Relaxed structures: Fm-3m SrTe(100) on P41212 TeO2(101)

2 cells of SrTe(100) on 1 of TeO2(101), with [011] along [010]; the film is strained by +1.1% and −5.0% in the plane and +0.7% along its normal. The learned potential PET-MAD placed the film on the substrate, for up to three pairs of terminations. DFT then relaxed up to 6 Å on each side of the interface, with the rest of the substrate held and the rest of the film rigid, and the same atoms of each slab alone.

The interface (40 O, 12 Sr and 32 Te atoms), relaxed in r2SCAN+rVV10:
84
Lattice="4.7759 0 0 0 8.9761 0 0 0 51.84" pbc="T T F"
O 3.868 0.232 6.774
Te 4.733 7.467 6.875
O 0.721 5.413 7.017
O 4.028 2.971 7.274
Te 2.676 1.696 7.604
O 3.372 6.709 7.954
O 1.035 8.15 8.363
Te 0.17 4.393 8.498
O 1.564 3.124 8.754
O 3.112 1.051 9.342
O 1.621 5.573 9.646
Te 2.272 7.318 9.636
Te 4.685 1.395 10.786
O 0.658 7.744 10.947
O 4.13 3.183 10.998
O 3.628 5.796 11.505
Te 2.497 4.29 11.807
O 3.543 0.507 12.01
O 1.155 1.86 12.43
Te 0.109 7.053 12.633
O 1.233 5.567 12.92
O 1.731 8.14 13.443
O 3.044 3.693 13.509
Te 2.279 0.957 13.644
Te 4.667 3.952 14.84
O 0.656 1.215 14.975
O 4.119 5.744 15.04
O 3.62 8.317 15.563
Te 2.497 6.831 15.85
O 3.543 3.049 16.054
O 1.155 4.401 16.473
Te 0.109 0.618 16.677
O 1.233 8.109 16.964
O 1.731 1.705 17.487
O 3.044 6.234 17.552
Te 2.279 3.498 17.688
Te 4.667 6.493 18.883
O 0.656 3.756 19.019
O 4.119 8.285 19.084
O 3.62 1.882 19.607
Te 2.497 0.396 19.894
O 3.543 5.59 20.098
O 1.155 6.942 20.517
Te 0.11 3.174 20.737
O 1.233 1.673 21.028
O 1.728 4.279 21.561
O 3.01 8.726 21.594
Te 2.3 6.064 21.742
Te 4.68 0.106 22.842
O 4.056 1.86 22.981
O 0.83 6.387 23.241
O 3.903 4.386 23.806
Te 2.571 3.045 24.03
O 3.54 8.216 24.15
O 1.105 0.605 24.434
Te 0.286 5.718 24.947
O 1.561 4.364 25.265
O 3.078 2.206 25.615
Te 2.374 8.844 25.616
O 1.785 7.024 25.84
Sr 2.39 2.706 27.955
Te 0.062 0.341 28.197
Te 4.728 4.856 28.323
Sr 2.338 6.985 28.43
Te 2.388 2.616 31.535
Sr 0.005 0.4 31.588
Sr 4.77 4.838 31.64
Te 2.387 7.113 31.675
Te 4.773 0.378 34.96
Sr 2.385 2.622 34.96
Te 4.773 4.866 34.96
Sr 2.385 7.11 34.96
Sr 4.773 0.378 38.324
Te 2.385 2.622 38.324
Sr 4.773 4.866 38.324
Te 2.385 7.11 38.324
Te 0 0.383 41.644
Te 0 4.871 41.644
Sr 2.39 2.626 41.69
Sr 2.39 7.114 41.69
Sr 0.002 0.383 44.918
Sr 0.002 4.871 44.918
Te 2.389 2.628 45.052
Te 2.389 7.116 45.052

The strained slab of Fm-3m SrTe(100) alone (12 Sr and 12 Te atoms), relaxed in r2SCAN+rVV10:
24
Lattice="4.7759 0 0 0 8.9761 0 0 0 30.24" pbc="T T F"
Te 4.713 0.438 6.713
Te 4.713 4.928 6.711
Sr 2.326 2.682 6.844
Sr 2.326 7.17 6.844
Sr 4.712 0.436 10.071
Te 2.322 2.681 10.118
Sr 4.711 4.924 10.07
Te 2.322 7.169 10.117
Te 4.71 0.431 13.437
Sr 2.322 2.675 13.437
Te 4.71 4.919 13.437
Sr 2.322 7.163 13.437
Sr 4.71 0.431 16.802
Te 2.322 2.675 16.802
Sr 4.71 4.919 16.802
Te 2.322 7.163 16.802
Te 4.713 0.436 20.121
Te 4.713 4.924 20.121
Sr 2.327 2.679 20.168
Sr 2.327 7.167 20.168
Sr 4.715 0.436 23.396
Sr 4.715 4.924 23.396
Te 2.326 2.681 23.529
Te 2.326 7.169 23.529
